Relaxed structures from a DFT study of a Si vacancy near the interface of SiO2 on Si(001) (model 3)

They can include metastable forms and reference structures, such as a clean host or a free molecule. Learned potentials proposed many of the starting structures, and made any amorphous part.

A periodic cell (H12O138Si265, charge +1, net moment 1 μB), relaxed in HSE06:
415
Lattice="10.8886 10.8886 0 -10.8886 10.8886 0 0.5359 0.1607 30.0152" pbc="T T T"
O 2.811 8.118 0.178
O -8.066 8.179 0.174
O -2.594 2.69 0.26
O -2.49 13.528 0.279
Si 4.211 8.833 0.415
Si 1.598 7.017 0.644
Si -6.955 9.309 0.643
Si -6.482 14.983 0.64
Si 1.673 17.976 0.626
Si -1.743 9.107 0.747
Si -9.604 12.156 0.721
Si 4.307 14.969 0.658
Si -1.471 3.755 0.838
Si -3.447 7.383 0.753
Si -3.611 12.424 0.778
Si 7.23 12.438 0.782
Si -1.306 14.528 0.826
Si -3.323 18.182 0.794
Si -1.708 19.981 0.759
H 2.849 11.747 0.956
Si 1.43 11.486 1.311
Si 2.81 5.368 1.87
Si 2.82 16.314 1.905
Si -2.582 5.518 1.953
Si -5.308 8.207 1.954
Si 0.045 8.181 1.981
Si -8.061 10.913 1.983
Si -5.193 13.646 2.049
Si 5.641 13.642 2.044
Si -2.453 16.304 1.995
Si 0.113 19.09 1.99
Si 5.692 8.064 2.059
Si -2.581 10.832 2.128
Si 8.313 10.838 2.089
Si 0.039 2.603 2.175
Si 0.217 13.363 2.186
Si 1.352 9.761 3.123
Si 1.47 4.066 3.339
Si 4.166 6.747 3.29
Si -6.66 6.773 3.286
Si -6.655 12.272 3.324
Si 1.505 14.957 3.349
Si -3.928 4.167 3.376
Si -1.205 6.769 3.383
Si -9.425 9.568 3.365
Si -4.05 9.559 3.422
Si 6.869 9.593 3.428
Si 4.293 12.342 3.445
Si -3.91 15.057 3.393
Si -1.145 17.665 3.391
Si -1.269 12.192 3.53
Si 9.63 12.15 3.526
Si 2.819 8.315 4.496
Si -2.603 2.75 4.74
Si 0.16 5.444 4.733
Si -5.331 5.466 4.73
Si -8.031 8.157 4.656
Si -2.619 8.161 4.7
Si -8.029 13.619 4.695
Si 2.856 13.639 4.746
Si -5.336 16.363 4.727
Si -2.599 19.039 4.693
Si -5.359 10.932 4.768
Si 0.113 10.855 4.803
Si 5.552 10.936 4.8
Si -2.613 13.65 4.768
Si 0.175 16.306 4.757
Si 0.145 21.734 4.823
Si 1.52 6.902 5.975
Si 4.158 9.536 6.042
Si -1.209 4.083 6.09
Si -3.963 6.818 6.089
Si -6.713 9.525 6.07
Si -1.267 9.496 6.106
Si -9.386 12.264 6.093
Si -3.979 12.286 6.107
Si 1.486 12.256 6.091
Si 6.943 12.297 6.124
Si -6.686 14.989 6.071
Si -1.214 14.969 6.108
Si 4.222 14.997 6.106
Si -3.967 17.716 6.082
Si 1.53 17.697 6.075
Si -1.255 20.383 6.113
Si -2.59 5.442 7.428
Si 2.854 5.516 7.389
Si -5.331 8.189 7.44
Si 0.132 8.156 7.419
Si 5.542 8.196 7.42
Si -8.051 10.887 7.445
Si -2.607 10.906 7.446
Si 2.832 10.892 7.439
Si -2.597 16.336 7.431
Si 0.132 19.027 7.435
Si 0.137 2.725 7.456
Si 8.299 10.902 7.459
Si -5.33 13.644 7.451
Si 0.132 13.604 7.468
Si 5.57 13.637 7.464
Si 2.867 16.355 7.47
Si 1.504 4.121 8.764
Si -1.216 6.79 8.777
Si 4.211 6.831 8.805
Si 1.468 9.528 8.79
Si -3.98 9.557 8.801
Si 6.9 9.559 8.793
Si -6.692 12.27 8.777
Si -1.244 12.252 8.827
Si 4.197 12.265 8.779
Si 9.66 12.258 8.829
Si -3.951 14.988 8.805
Si 1.501 14.972 8.804
Si 6.949 14.986 8.813
Si -1.226 17.677 8.79
Si 4.222 17.719 8.832
Si 1.469 20.413 8.794
Si 2.866 2.754 10.138
Si 0.138 5.436 10.144
Si -2.598 8.159 10.105
Si 8.279 8.16 10.106
Si -5.346 10.94 10.149
Si 5.587 5.464 10.159
Si 2.834 8.191 10.166
Si 0.124 10.879 10.168
Si 5.541 10.937 10.151
Si -2.607 13.625 10.187
Si 2.869 13.619 10.164
Si 8.289 13.623 10.191
Si 0.132 16.317 10.153
Si 5.598 16.348 10.172
Si 2.834 19.08 10.176
Si 0.13 21.769 10.171
Si -1.213 4.097 11.53
Si 4.24 4.097 11.517
Si -3.923 6.822 11.518
Si 1.497 6.78 11.51
Si 6.955 6.821 11.514
Si -1.267 9.499 11.48
Si 9.619 9.501 11.478
Si -6.704 9.597 11.511
Si 4.182 9.593 11.51
Si 1.513 12.244 11.503
Si -9.37 12.259 11.49
Si -4.017 12.293 11.54
Si 6.872 12.292 11.541
Si -1.22 14.982 11.534
Si 4.243 14.98 11.526
Si 1.495 17.664 11.513
Si 0.168 2.713 12.839
Si 0.068 8.097 12.824
Si -5.314 8.227 12.799
Si 5.571 8.225 12.8
Si -2.677 10.845 12.796
Si 8.211 10.844 12.797
Si 0.165 13.598 12.843
Si 0.067 18.986 12.822
Si -2.569 5.46 12.905
Si 2.906 5.454 12.879
Si -8.042 10.94 12.928
Si 2.844 10.929 12.936
Si -2.576 16.349 12.903
Si 2.906 16.339 12.883
Si -5.335 13.672 12.974
Si 5.554 13.668 12.982
Si 9.601 12.206 14.044
Si 1.431 9.445 14.119
Si -1.29 12.204 14.05
Si 1.435 20.338 14.112
Si 1.558 4.056 14.207
Si 4.276 6.894 14.19
Si -4.009 9.529 14.237
Si 6.879 9.526 14.237
Si 1.558 14.938 14.21
Si 4.277 17.783 14.188
Si -1.232 6.797 14.315
Si -3.928 15.057 14.325
Si 6.965 15.055 14.325
Si -1.235 17.685 14.312
Si -6.695 12.306 14.366
Si 4.189 12.3 14.373
Si -0.012 10.757 15.378
Si 10.881 10.76 15.37
Si 2.815 8.179 15.508
Si -2.513 13.568 15.502
Si 8.379 13.565 15.5
Si 2.822 19.075 15.508
Si 0.213 5.393 15.564
Si -5.131 5.765 15.641
Si 5.76 5.769 15.643
Si -2.645 8.192 15.629
Si 8.245 8.192 15.629
Si 0.212 16.28 15.56
Si 3.034 2.978 15.744
Si -5.31 10.909 15.658
Si 5.576 10.902 15.66
Si 3.025 13.858 15.757
O 1.053 0.89 16.09
O 1.043 11.772 16.111
Si -0.784 3.653 16.751
Si -0.787 14.544 16.753
Si 4.209 4.636 16.852
Si 1.783 6.566 16.866
Si -6.876 9.639 16.885
Si 4.004 9.631 16.88
Si -1.503 9.759 16.883
Si 9.39 9.761 16.879
Si 7.262 12.048 16.893
Si -3.627 12.051 16.899
Si 4.207 15.521 16.853
Si 1.784 17.456 16.859
Si 0.814 2.019 17.227
O 2.328 2.615 17.232
Si 0.8 12.903 17.244
O 2.315 13.498 17.245
Si -3.987 7.135 17.251
Si 6.906 7.134 17.255
O 3.004 5.615 17.403
O -2.55 10.918 17.405
O 8.342 10.917 17.402
O 3.004 16.504 17.397
H -7.792 10.576 17.59
H 3.091 10.569 17.587
H -1.202 4.047 18.107
O -5.881 14.905 18.126
H -1.21 14.946 18.105
O 5.007 14.908 18.129
O 1.057 7.215 18.168
O -0.909 8.996 18.207
O -4.143 12.904 18.19
O 6.745 12.905 18.18
O 1.054 18.1 18.161
O -0.908 19.884 18.201
Si 5.372 8.539 18.386
Si -5.505 8.551 18.393
O 0.303 1.243 18.549
O 0.271 12.133 18.565
O -3.342 4.462 18.891
O -1.337 6.447 18.936
Si -0.28 7.684 18.929
Si -4.589 14.301 18.869
Si 6.304 14.3 18.863
O -3.346 15.35 18.901
O -1.339 17.336 18.943
Si -0.279 18.571 18.924
Si -2.907 6.023 19.121
Si -2.908 16.909 19.133
O 5.975 9.824 19.234
O -4.881 9.817 19.255
O -6.113 7.53 19.535
O 4.786 7.517 19.539
Si 0.033 1.241 20.135
Si 0.024 12.128 20.158
O 0.157 8.131 20.42
O -5.056 14.01 20.37
O 5.846 13.999 20.365
O 0.163 19.021 20.412
O 9.334 12.069 20.504
O -1.553 12.075 20.571
O 0.674 2.6 20.692
O -3.162 6.31 20.713
Si -5.216 10.396 20.737
Si 5.652 10.4 20.718
O -10.189 10.773 20.733
O 0.696 10.768 20.746
O 0.677 13.489 20.693
O -3.156 17.187 20.73
O -6.206 11.668 20.759
O 4.666 11.674 20.763
O -7.627 13.827 21.046
O 3.266 13.85 21.01
Si -6.309 7.668 21.142
Si 4.587 7.664 21.145
Si -6.159 13.215 21.233
Si 4.725 13.225 21.222
O 1.607 4.951 21.438
Si 0.047 9.424 21.381
O -3.839 10.887 21.402
O 7.043 10.887 21.352
O 1.601 15.844 21.43
Si 0.045 20.319 21.365
O 3.069 7.242 21.496
O 4.929 9.201 21.542
O 3.061 18.139 21.491
Si 1.789 3.33 21.59
O -5.953 9.199 21.551
O -1.531 9.69 21.64
O 9.352 9.696 21.607
Si 8.6 11.126 21.607
Si 1.797 14.225 21.578
Si -2.28 11.121 21.672
O -5.344 6.69 21.982
O 5.556 6.701 21.999
Si -3.855 6.105 22.167
Si -3.85 16.988 22.184
Si 2.358 6.062 22.339
Si 2.35 16.956 22.331
O -3.896 4.55 22.634
O -3.901 15.433 22.655
O 0.778 9.14 22.784
O -5.64 13.38 22.759
O 5.225 13.406 22.753
O 0.77 20.041 22.77
O 1.52 2.805 23.089
O 3.503 5.235 23.13
O -2.11 11.774 23.135
O 8.757 11.81 23.054
O 1.554 13.686 23.076
O 3.494 16.13 23.123
O -3.132 6.942 23.354
O 1.371 17.59 23.441
O -3.122 17.816 23.377
O 1.39 6.698 23.458
Si -4.663 14.355 23.603
Si 6.218 14.376 23.587
H 1.973 3.212 23.831
H 2.014 14.089 23.815
Si 0.682 8.053 23.968
Si 0.686 18.955 23.955
O -0.836 7.697 24.304
O -0.833 18.618 24.311
O -3.647 13.428 24.45
O 7.224 13.433 24.427
Si 8.098 12.076 24.489
Si -2.796 12.058 24.561
Si 3.936 5.073 24.662
Si -2.293 7.197 24.711
O -5.548 15.184 24.679
O 5.357 15.221 24.67
Si 3.937 15.974 24.654
Si -2.275 18.089 24.726
O 7.18 10.794 24.922
O -3.738 10.788 24.965
O 2.745 4.181 25.318
O 1.369 8.64 25.293
O 2.776 15.039 25.302
O 1.396 19.543 25.262
O 4.076 6.516 25.361
O 4.047 17.417 25.351
O -2.19 5.8 25.542
O 9.316 12.294 25.526
O -2.141 16.703 25.571
O -2.926 8.356 25.66
O 7.964 8.361 25.672
O 5.45 8.789 25.708
O -1.614 12.269 25.653
O -5.444 8.769 25.777
H 2.881 10.591 25.84
Si -4.011 9.524 25.948
Si 6.88 9.54 25.902
H -8.006 10.59 25.922
O 0.707 13.609 26.103
O 0.759 2.653 26.166
Si 4.554 7.632 26.419
Si -8.722 9.424 26.45
Si 2.18 9.445 26.429
Si -6.357 7.605 26.454
Si -0.734 2.203 26.64
Si 2.024 3.545 26.613
Si 1.995 14.45 26.581
Si -0.725 13.111 26.699
O -1.532 3.578 26.982
Si -1.956 5.147 27.001
O -1.538 14.481 27.049
Si -1.919 16.061 27.038
O -7.652 8.354 27.073
O 3.272 8.39 27.052
O 6.869 10.185 27.409
O -7.776 13.503 27.356
O 3.001 13.463 27.366
O -5.606 15.034 27.439
O -3.969 10.151 27.452
O 5.222 14.942 27.482
O 1.61 15.702 27.518
O 1.589 4.763 27.571
O -5.531 6.748 27.567
O 5.396 6.84 27.574
O 1.182 9.981 27.586
O 1.103 20.825 27.563
O -0.76 5.99 27.734
O -3.337 5.27 27.827
O -5.514 12.326 27.762
O -0.73 16.895 27.785
O 10.345 12.044 27.871
O 5.22 12.278 27.892
O -3.3 16.241 27.855
O -0.377 12.129 27.958
Si -6.324 13.696 28.025
Si 4.417 13.671 28.097
Si 5.973 16.244 28.12
Si -4.879 16.322 28.116
Si -4.735 11.106 28.507
Si 6.132 11.102 28.504
Si 0.541 5.482 28.558
Si 11.029 10.745 28.573
Si 0.295 10.812 28.649
Si 0.599 16.387 28.566
O 9.929 9.716 29.195
O -0.857 9.832 29.245
O 1.353 6.669 29.31
H -3.222 7.283 29.345
O 5.131 10.082 29.345
O -5.789 10.195 29.332
O 1.399 17.567 29.325
H -3.185 18.155 29.397
O -3.665 11.807 29.489
O 7.186 11.778 29.501
O 0.014 4.399 29.622
O -6.48 13.996 29.61
O 0.115 15.255 29.605
O 5.737 5.364 29.721
O 4.146 14.03 29.656
O 5.73 16.15 29.726
H 2.366 2.361 29.751
O -9.943 11.219 29.889
O 1.226 11.213 29.92

A periodic cell (H12O138Si265), relaxed in HSE06:
415
Lattice="10.8886 10.8886 0 -10.8886 10.8886 0 0.5359 0.1607 30.0152" pbc="T T T"
O 2.825 8.136 0.109
O -8.103 8.146 0.196
O -2.686 2.715 0.331
O -2.564 13.526 0.254
Si 4.064 9.154 0.465
Si 1.587 7.167 0.61
Si -1.936 9.086 0.611
Si -6.532 15.05 0.644
Si 1.642 17.933 0.646
Si 1.251 1.288 0.727
Si -3.594 7.348 0.701
Si -7.01 9.295 0.66
Si 4.247 14.857 0.669
Si -3.688 12.444 0.792
Si 7.173 12.401 0.806
Si -1.347 14.474 0.826
Si -3.353 18.169 0.803
Si -1.733 19.961 0.766
Si -1.531 3.772 0.857
H 3.486 10.359 1.113
Si 0.752 10.835 1.549
Si -0.048 8.466 1.815
Si 2.767 5.474 1.867
Si 5.635 8.136 1.933
Si 2.772 16.235 1.904
Si -2.624 5.561 1.954
Si -5.385 8.181 1.979
Si -8.101 10.921 1.987
Si -2.457 16.288 1.991
Si 0.09 19.071 1.998
Si -2.666 10.811 2.103
Si 8.293 10.821 2.105
Si 0.111 13.184 2.147
Si 5.5 13.488 2.098
Si -5.25 13.689 2.056
Si 0.011 2.636 2.179
Si 1.453 4.123 3.314
Si 4.22 6.793 3.256
Si -1.201 6.944 3.315
Si 2.247 10.445 3.324
Si -6.695 12.293 3.322
Si 1.469 14.812 3.317
Si 4.17 17.613 3.293
Si -4.002 4.116 3.357
Si 6.837 9.547 3.414
Si -9.45 9.559 3.367
Si -4.111 9.551 3.423
Si -3.911 15.049 3.401
Si -1.154 17.637 3.401
Si 9.616 12.156 3.519
Si -1.334 12.125 3.569
Si 4.086 12.12 3.564
Si 2.926 8.369 4.504
Si -2.606 2.773 4.73
Si 2.826 2.767 4.683
Si -5.331 5.475 4.731
Si 0.15 5.552 4.667
Si -2.616 8.227 4.704
Si 0.169 16.238 4.726
Si -5.337 16.376 4.715
Si -2.606 19.036 4.691
Si 2.827 19.029 4.657
Si -5.399 10.945 4.765
Si 0.283 10.924 4.757
Si -2.643 13.624 4.795
Si 2.864 13.658 4.824
Si 0.129 21.741 4.821
Si 5.606 10.921 4.855
Si 1.54 6.966 5.941
Si -1.207 4.151 6.036
Si -1.165 9.546 6.043
Si -3.952 6.846 6.073
Si -6.738 9.523 6.063
Si 4.218 9.541 6.114
Si -9.401 12.282 6.081
Si -4.01 12.28 6.123
Si 6.967 12.317 6.138
Si -6.69 15.004 6.057
Si -1.23 14.956 6.117
Si 4.23 15.034 6.131
Si -3.968 17.718 6.087
Si 1.508 17.662 6.059
Si -1.264 20.381 6.109
Si 1.475 12.333 6.181
Si 0.127 2.769 7.422
Si -2.588 5.465 7.415
Si 2.856 5.547 7.363
Si -5.329 8.206 7.428
Si 0.149 8.18 7.411
Si -8.068 10.899 7.435
Si -2.561 10.922 7.407
Si -2.603 16.338 7.432
Si 0.123 19.017 7.422
Si 5.572 8.187 7.468
Si 2.841 10.911 7.458
Si 8.311 10.914 7.465
Si 0.111 13.649 7.533
Si -5.352 13.653 7.455
Si 5.578 13.651 7.471
Si 2.867 16.377 7.485
Si 1.506 4.146 8.74
Si -1.209 6.81 8.762
Si 4.21 6.832 8.816
Si 1.476 9.544 8.798
Si -3.949 9.57 8.768
Si 6.92 9.574 8.814
Si -6.704 12.275 8.775
Si -1.254 12.264 8.847
Si 4.205 12.283 8.793
Si 9.669 12.286 8.815
Si -3.959 14.99 8.806
Si 1.506 15.006 8.836
Si 6.956 15.005 8.808
Si -1.231 17.681 8.792
Si 4.227 17.743 8.833
Si 1.462 20.413 8.78
Si 2.858 2.769 10.127
Si 0.142 5.452 10.132
Si -2.591 8.171 10.095
Si 8.289 8.169 10.118
Si -5.329 10.949 10.126
Si 5.585 5.465 10.165
Si 2.837 8.202 10.172
Si 0.126 10.89 10.176
Si 11.022 10.896 10.156
Si 5.548 10.95 10.16
Si -2.617 13.636 10.198
Si 2.874 13.635 10.175
Si 8.294 13.639 10.186
Si 0.132 16.344 10.172
Si 5.603 16.364 10.169
Si 2.837 19.099 10.174
Si 1.519 1.381 11.482
Si -1.206 4.111 11.522
Si 4.236 4.1 11.518
Si -3.917 6.835 11.513
Si 1.498 6.79 11.509
Si 6.955 6.829 11.516
Si -1.265 9.507 11.482
Si 9.629 9.518 11.478
Si -6.69 9.611 11.499
Si 4.187 9.604 11.514
Si -4.021 12.3 11.542
Si 1.516 12.256 11.508
Si 6.879 12.308 11.543
Si -1.221 14.993 11.539
Si 4.251 14.996 11.53
Si 1.501 17.687 11.522
Si 0.17 2.722 12.833
Si 0.069 8.104 12.826
Si -5.311 8.237 12.794
Si 5.573 8.234 12.802
Si -2.676 10.853 12.797
Si 8.216 10.856 12.797
Si 0.165 13.609 12.846
Si 0.074 19.007 12.827
Si -2.564 5.471 12.9
Si 2.906 5.462 12.877
Si 2.847 10.939 12.939
Si -8.032 10.953 12.917
Si -2.575 16.359 12.907
Si 2.91 16.353 12.886
Si -5.338 13.678 12.975
Si 5.559 13.68 12.986
Si 9.606 12.216 14.044
Si 1.433 9.454 14.12
Si -1.289 12.213 14.052
Si 1.447 20.353 14.11
Si 1.56 4.062 14.204
Si 4.277 6.902 14.188
Si -4.007 9.535 14.236
Si 6.884 9.535 14.235
Si 1.562 14.948 14.212
Si 4.283 17.795 14.189
Si -1.23 6.802 14.316
Si -3.928 15.064 14.324
Si 6.973 15.066 14.325
Si -1.231 17.699 14.31
Si -6.693 12.312 14.365
Si 4.192 12.311 14.376
Si -0.012 10.764 15.379
Si 10.892 10.773 15.366
Si 2.818 8.188 15.508
Si -2.514 13.576 15.503
Si 8.386 13.575 15.501
Si 2.826 19.086 15.51
Si 0.215 5.396 15.565
Si -5.128 5.77 15.64
Si 5.763 5.777 15.641
Si -2.646 8.196 15.628
Si 8.251 8.204 15.63
Si 0.214 16.292 15.559
Si 3.04 2.988 15.737
Si -5.309 10.914 15.657
Si 5.581 10.909 15.659
Si 3.024 13.865 15.763
O 1.067 0.907 16.077
O 1.04 11.775 16.122
Si -0.777 3.655 16.759
Si 4.212 4.645 16.848
Si -0.787 14.556 16.75
Si 1.786 6.572 16.863
Si -6.871 9.646 16.888
Si 4.012 9.636 16.881
Si -1.504 9.763 16.88
Si 9.4 9.772 16.878
Si -3.627 12.055 16.896
Si 7.267 12.055 16.89
Si 4.209 15.528 16.854
Si 1.786 17.466 16.859
Si 0.83 2.024 17.224
O 2.34 2.626 17.229
Si 0.794 12.912 17.249
Si -3.984 7.136 17.251
Si 6.91 7.14 17.253
O 2.311 13.506 17.251
O 3.008 5.622 17.402
O -2.549 10.923 17.404
O 8.351 10.929 17.4
O 3.007 16.515 17.398
H -7.785 10.581 17.599
H 3.101 10.573 17.593
H -1.194 4.046 18.117
O -5.883 14.906 18.122
O 5.009 14.917 18.133
H -1.205 14.958 18.104
O 1.058 7.219 18.165
O -0.91 8.999 18.202
O -4.147 12.902 18.191
O 6.745 12.911 18.176
O 1.054 18.106 18.163
O -0.903 19.892 18.203
Si -5.5 8.549 18.389
Si 5.378 8.541 18.387
O 0.343 1.227 18.541
O 0.256 12.147 18.57
O -3.341 4.464 18.896
O -1.336 6.447 18.932
Si -0.281 7.686 18.922
Si -4.591 14.301 18.865
Si 6.304 14.304 18.863
O -3.346 15.348 18.889
O -1.341 17.343 18.942
Si -0.28 18.577 18.925
Si -2.906 6.025 19.126
Si -2.909 16.906 19.129
O 5.985 9.822 19.238
O -4.87 9.811 19.254
O -6.111 7.529 19.53
O 4.787 7.519 19.537
Si 0.051 1.228 20.123
Si 0.015 12.134 20.165
O 0.153 8.131 20.413
O -5.059 14.011 20.367
O 5.848 13.995 20.364
O 0.159 19.021 20.415
O 9.346 12.045 20.452
O -1.559 12.087 20.591
O 0.674 2.59 20.691
O -3.151 6.309 20.721
Si -5.218 10.395 20.73
Si 5.667 10.394 20.725
O -10.174 10.766 20.739
O 0.685 10.768 20.741
O -6.209 11.665 20.736
O 0.679 13.49 20.7
O -3.157 17.165 20.728
O 4.677 11.665 20.772
O -7.628 13.816 21.04
O 3.27 13.837 21.006
Si -6.305 7.666 21.137
Si 4.592 7.658 21.145
Si -6.16 13.207 21.225
Si 4.731 13.219 21.225
O 1.618 4.948 21.403
Si 0.033 9.424 21.373
O -3.848 10.895 21.403
O 7.06 10.886 21.351
O 1.613 15.835 21.447
Si 0.056 20.316 21.376
O 3.07 7.246 21.494
O -5.959 9.2 21.544
O 4.949 9.191 21.547
O 3.069 18.124 21.489
Si 1.79 3.33 21.581
O -1.547 9.688 21.621
O 9.368 9.706 21.628
Si 8.618 11.137 21.59
Si 1.806 14.215 21.586
Si -2.291 11.121 21.68
O -5.337 6.694 21.977
O 5.553 6.678 21.988
Si -3.851 6.108 22.175
Si -3.855 16.962 22.182
Si 2.351 6.059 22.32
Si 2.373 16.943 22.343
O -3.898 4.552 22.639
O -3.913 15.409 22.657
O 0.751 9.138 22.779
O -5.642 13.356 22.753
O 5.229 13.407 22.755
O 0.789 20.026 22.774
O 8.796 11.883 23.002
O 1.517 2.825 23.086
O 3.483 5.232 23.127
O 1.568 13.665 23.078
O 3.517 16.113 23.13
O -2.126 11.748 23.154
O 1.347 6.681 23.412
O -3.137 6.947 23.364
O -3.123 17.787 23.369
O 1.413 17.585 23.462
Si -4.678 14.335 23.609
Si 6.224 14.372 23.594
H 1.947 3.254 23.829
H 2.01 14.072 23.827
Si 0.666 8.038 23.954
Si 0.698 18.94 23.96
O -0.847 7.694 24.324
O -0.821 18.566 24.269
Si 8.127 12.08 24.447
O 7.235 13.427 24.419
O -3.664 13.408 24.459
Si -2.816 12.034 24.58
Si 3.932 5.099 24.661
Si -2.306 7.195 24.731
O -5.576 15.163 24.672
O 5.365 15.207 24.684
Si 3.94 15.952 24.669
Si -2.264 18.06 24.712
O 7.232 10.759 24.793
O -3.769 10.769 24.981
O 2.724 4.253 25.346
O 4.131 6.559 25.305
O 1.396 8.604 25.256
O 2.774 15.018 25.305
O 1.369 19.541 25.281
O 4.04 17.393 25.367
O 9.335 12.294 25.497
O -2.218 5.795 25.555
O 7.996 8.351 25.635
O -2.138 16.679 25.565
O -2.938 8.355 25.68
O 5.492 8.831 25.734
O -1.629 12.234 25.669
O -5.456 8.727 25.826
H 2.856 10.584 25.843
Si 6.943 9.562 25.854
H -8 10.558 25.945
Si -4.037 9.51 25.977
O 0.699 13.595 26.066
O 0.745 2.69 26.166
Si 4.596 7.65 26.407
Si 2.181 9.412 26.41
Si -6.379 7.563 26.494
Si -8.736 9.405 26.473
Si -0.741 2.206 26.632
Si 1.998 3.595 26.63
Si 1.996 14.404 26.579
Si -0.717 13.088 26.693
O -1.559 3.568 26.979
Si -1.993 5.132 27.015
O 3.284 8.371 27.019
O -1.537 14.451 27.039
Si -1.913 16.033 27.034
O -7.682 8.316 27.093
O 7.043 10.303 27.296
O 2.99 13.384 27.333
O -7.803 13.547 27.362
O -5.593 15.02 27.445
O 5.43 6.817 27.525
O 1.131 9.905 27.54
O -4.01 10.159 27.47
O 5.177 14.882 27.491
O 1.621 15.634 27.549
O 1.545 4.797 27.599
O -5.588 6.686 27.615
O 1.097 20.822 27.583
O -3.386 5.227 27.823
O -0.816 5.993 27.756
O -5.586 12.317 27.796
O -0.709 16.855 27.765
O 10.339 12.04 27.855
O -0.321 12.122 27.95
O 5.227 12.216 27.87
O -3.286 16.212 27.856
Si -6.354 13.716 28.047
Si 4.398 13.582 28.092
Si 5.929 16.171 28.146
Si -4.866 16.317 28.112
Si 6.188 11.043 28.449
Si -4.797 11.097 28.528
Si 0.491 5.506 28.593
Si 0.271 10.749 28.612
Si 11.009 10.745 28.582
Si 0.596 16.335 28.578
O -0.985 9.861 29.141
O 5.299 9.872 29.121
O 9.918 9.712 29.204
O 1.283 6.699 29.347
H -3.443 7.203 29.323
O -5.839 10.159 29.337
O 1.385 17.52 29.336
H -3.122 18.119 29.386
O -3.739 11.799 29.517
O 7.175 11.765 29.498
O -0.051 4.398 29.626
O -6.527 14.046 29.623
O 0.086 15.213 29.614
O 5.74 5.376 29.713
O 4.095 13.923 29.652
H 2.348 2.367 29.753
O 5.702 16.029 29.751
O 1.251 11.034 29.901
O -9.973 11.239 29.895
